Relaxed structures from a DFT study of these cases:
- cleavage on the (110) plane of TaAl3 (I4/mmm); D022 structure
- the (110) surface of TaAl3 (I4/mmm); D022 structure, cut between atomic planes 1.36 Å apart, with Al outermost on one side and Ta and Al on the other

They can include metastable forms, forms that only their symmetry keeps from distorting, and reference structures, such as a clean host or a free molecule. Many lattices were held, and may come from another functional. Learned potentials proposed many of the starting structures, and made any amorphous part.

A slab (18 Al and 6 Ta atoms), relaxed in r2SCAN with the first 8 atoms held:
24
Lattice="5.0389 0 0 2.1233 4.5697 0 0 0 30.1" pbc="T T F"
Al 2.519 0 13.026
Al 1.062 2.285 13.026
Ta 0 0 14.381
Al 3.581 2.285 14.381
Al 2.519 0 15.736
Al 1.062 2.285 15.736
Al 0 0 17.091
Ta 3.581 2.285 17.091
Al 0 0 6.435
Al 1.062 2.285 7.692
Al 3.581 2.285 8.867
Ta 0 0 9.059
Al 2.519 0 10.172
Al 1.062 2.285 10.358
Al 0 0 11.687
Ta 3.581 2.285 11.681
Al 2.519 0 18.425
Al 1.062 2.285 18.497
Ta 0 0 19.772
Al 3.581 2.285 19.805
Al 2.519 0 21.063
Al 1.062 2.285 21.305
Ta 3.581 2.285 22.438
Al 2.519 0 23.617

A slab (18 Al and 6 Ta atoms), relaxed in r2SCAN with the first 8 atoms held:
24
Lattice="5.0389 0 0 2.1233 4.5697 0 0 0 30.1" pbc="T T F"
Al 2.519 0 13.026
Al 1.062 2.285 13.026
Ta 0 0 14.381
Al 3.581 2.285 14.381
Al 2.519 0 15.736
Al 1.062 2.285 15.736
Al 0 0 17.091
Ta 3.581 2.285 17.091
Al 0 0 6.2
Ta 3.581 2.285 6.484
Al 1.062 2.285 7.551
Ta 0 0 8.99
Al 3.581 2.285 9.023
Al 2.519 0 10.242
Al 1.062 2.285 10.305
Al 0 0 11.666
Ta 3.581 2.285 11.704
Al 2.519 0 18.409
Al 1.062 2.285 18.449
Ta 0 0 19.782
Al 3.581 2.285 19.979
Al 2.519 0 21.014
Al 1.062 2.285 21.15
Al 2.519 0 23.621

A slab (18 Al and 6 Ta atoms), relaxed in r2SCAN with the first 8 atoms held:
24
Lattice="5.0389 0 0 2.1233 4.5697 0 0 0 27.4" pbc="T T F"
Al 0 0 11.671
Ta 3.581 2.285 11.671
Al 2.519 0 13.026
Al 1.062 2.285 13.026
Ta 0 0 14.381
Al 3.581 2.285 14.381
Al 2.519 0 15.736
Al 1.062 2.285 15.736
Al 0 0 6.162
Ta 3.581 2.285 6.39
Al 2.519 0 7.5
Al 1.062 2.285 7.5
Ta 0 0 9.007
Al 3.581 2.285 8.985
Al 2.519 0 10.284
Al 1.062 2.285 10.284
Al 0 0 17.096
Ta 3.581 2.285 17.097
Al 2.519 0 18.425
Al 1.062 2.285 18.425
Ta 0 0 19.806
Al 3.581 2.285 20.001
Al 2.519 0 21.042
Al 1.062 2.285 21.042

A slab (18 Al and 6 Ta atoms), relaxed in r2SCAN with the first 8 atoms held:
24
Lattice="5.0389 0 0 2.1233 4.5697 0 0 0 30.1" pbc="T T F"
Al 2.519 0 13.026
Al 1.062 2.285 13.026
Ta 0 0 14.381
Al 3.581 2.285 14.381
Al 2.519 0 15.736
Al 1.062 2.285 15.736
Al 0 0 17.091
Ta 3.581 2.285 17.091
Al 2.977 2.902 6.508
Al 5.711 2.225 7.436
Ta 2.512 0.196 7.497
Al 3.594 2.317 8.977
Ta 2.127 4.566 8.957
Al 1.067 2.271 10.281
Al 4.653 4.566 10.283
Al 0.004 0.004 11.672
Ta 3.582 2.287 11.694
Al 1.062 2.284 18.459
Al 4.643 4.569 18.458
Al 3.582 2.284 19.766
Ta 2.124 4.568 19.827
Al 1.063 2.284 21.193
Al 4.643 4.568 21.194
Al 3.582 2.282 22.409

A slab (18 Al and 6 Ta atoms), relaxed in r2SCAN with the first 8 atoms held:
24
Lattice="5.0389 0 0 2.1233 4.5697 0 0 0 27.4" pbc="T T F"
Al 0 0 11.671
Ta 3.581 2.285 11.671
Al 2.519 0 13.026
Al 1.062 2.285 13.026
Ta 0 0 14.381
Al 3.581 2.285 14.381
Al 2.519 0 15.736
Al 1.062 2.285 15.736
Al 5.037 0.005 6.246
Al 3.579 2.291 6.226
Ta 6.101 2.29 7.39
Al 2.518 0.003 7.513
Al 3.582 2.283 8.872
Ta 2.123 4.566 9.003
Al 1.062 2.282 10.26
Al 4.643 4.567 10.313
Al 0 0.001 17.098
Ta 3.583 2.287 17.1
Al 2.522 0.002 18.427
Al 1.064 2.287 18.425
Ta 0.004 0.003 19.81
Al 3.584 2.287 20
Al 2.524 0.002 21.043
Al 1.066 2.288 21.043
